Relaxed structures: Pm-3m TbHg(100) on F-43m ZnSe(100)

5 cells of TbHg(100) on 4 of ZnSe(100), with [02-1] along [01-1]; the film is strained by −3.4% and −3.4% in the plane and +4.4% along its normal. The learned potential PET-MAD placed the film on the substrate, for up to three pairs of terminations. DFT then relaxed up to 6 Å on each side of the interface, with the rest of the substrate held and the rest of the film rigid, and the same atoms of each slab alone.

The strained slab of Pm-3m TbHg(100) alone (20 Hg and 20 Tb atoms), relaxed in r2SCAN+rVV10:
40
Lattice="0 7.9828 0 -7.9828 0 0 0 0 26.88" pbc="T T F"
Tb -1.867 1.048 6.92
Tb -6.652 2.643 6.914
Tb -3.458 4.235 6.924
Tb -0.271 5.836 6.918
Tb -5.057 7.425 6.917
Hg -7.451 0.251 8.683
Hg -4.265 1.842 8.689
Hg -1.059 3.441 8.692
Hg -5.859 5.036 8.689
Hg -2.663 6.637 8.69
Tb -1.865 1.046 10.633
Tb -6.654 2.642 10.636
Tb -3.461 4.239 10.632
Tb -0.268 5.837 10.633
Tb -5.059 7.431 10.634
Hg -7.453 0.248 12.523
Hg -4.26 1.845 12.523
Hg -1.066 3.441 12.523
Hg -5.856 5.038 12.523
Hg -2.663 6.634 12.523
Tb -1.865 1.046 14.451
Tb -6.654 2.643 14.451
Tb -3.461 4.24 14.451
Tb -0.268 5.836 14.451
Tb -5.058 7.433 14.451
Hg -7.45 0.254 16.401
Hg -4.257 1.85 16.401
Hg -1.064 3.447 16.401
Hg -5.854 5.043 16.401
Hg -2.661 6.64 16.401
Tb -1.865 1.041 18.325
Tb -6.655 2.638 18.325
Tb -3.462 4.235 18.325
Tb -0.269 5.831 18.325
Tb -5.058 7.428 18.325
Hg -7.455 0.244 20.087
Hg -4.262 1.84 20.087
Hg -1.069 3.437 20.087
Hg -5.859 5.033 20.087
Hg -2.665 6.63 20.087

The interface (20 Hg, 28 Se, 20 Tb and 28 Zn atoms), relaxed in r2SCAN+rVV10:
96
Lattice="0 7.9828 0 -7.9828 0 0 0 0 46.08" pbc="T T F"
Zn -5.993 2.002 6.621
Zn -2.001 5.994 6.621
Se -3.754 1.996 6.74
Se -0.246 1.997 6.745
Se -7.745 5.988 6.74
Se -4.238 5.988 6.745
Zn -3.996 0.002 8.208
Zn -0.004 0 8.207
Zn -3.995 3.991 8.207
Zn -0.005 3.993 8.208
Se -5.991 0.011 9.636
Se -5.992 3.98 9.636
Se -2 4.002 9.636
Se -2.001 7.972 9.636
Zn -5.987 1.996 11.048
Zn -1.996 1.996 11.048
Zn -5.987 5.987 11.048
Zn -1.996 5.987 11.048
Se -3.991 1.996 12.459
Se 0 1.996 12.459
Se -3.991 5.987 12.459
Se 0 5.987 12.459
Zn -3.991 0 13.87
Zn 0 0 13.87
Zn -3.991 3.991 13.87
Zn 0 3.991 13.87
Se -5.987 0 15.281
Se -1.996 0 15.281
Se -5.987 3.991 15.281
Se -1.996 3.991 15.281
Zn -5.987 1.996 16.693
Zn -1.996 1.996 16.693
Zn -5.987 5.987 16.693
Zn -1.996 5.987 16.693
Se -3.991 1.996 18.104
Se 0 1.996 18.104
Se -3.991 5.987 18.104
Se 0 5.987 18.104
Zn -3.969 0.008 19.494
Zn -0.021 0.017 19.533
Zn -3.988 3.984 19.493
Zn -0.01 3.979 19.52
Se -5.956 0.088 20.889
Se -2.022 3.931 20.934
Se -5.971 3.994 20.901
Se -2.025 0.089 20.956
Zn -2.048 5.986 22.192
Zn -5.918 6.053 22.192
Zn -5.858 2.053 22.372
Zn -2.102 2.045 22.539
Se -7.932 5.976 23.571
Se -7.904 1.803 23.715
Se -4.035 5.89 23.734
Se -4.088 2.036 24.105
Zn -0.855 3.961 24.695
Zn -2.027 7.104 24.744
Tb -6.256 2.78 26
Tb -3.365 4.373 26.106
Tb -4.492 7.725 26.059
Tb -1.448 1.569 26.189
Tb -7.954 6.093 26.466
Hg -6.968 0.564 27.897
Hg -5.499 5.341 27.982
Hg -3.954 2.055 28.105
Hg -0.681 3.688 28.215
Hg -2.412 6.886 28.188
Tb -1.486 1.258 29.979
Tb -6.298 2.945 29.975
Tb -3.099 4.483 29.974
Tb -4.782 7.674 30.026
Tb -7.898 6.139 30.054
Hg -7.104 0.506 31.904
Hg -3.911 2.103 31.904
Hg -0.718 3.699 31.904
Hg -5.508 5.296 31.904
Hg -2.315 6.892 31.904
Tb -1.516 1.304 33.831
Tb -6.306 2.901 33.831
Tb -3.113 4.497 33.831
Tb -7.903 6.094 33.831
Tb -4.71 7.691 33.831
Hg -7.102 0.512 35.781
Hg -3.909 2.108 35.781
Hg -0.716 3.705 35.781
Hg -5.505 5.301 35.781
Hg -2.312 6.898 35.781
Tb -1.517 1.299 37.705
Tb -6.306 2.896 37.705
Tb -3.113 4.492 37.705
Tb -7.903 6.089 37.705
Tb -4.71 7.686 37.705
Hg -7.107 0.501 39.467
Hg -3.914 2.098 39.467
Hg -0.721 3.695 39.467
Hg -5.51 5.291 39.467
Hg -2.317 6.888 39.467
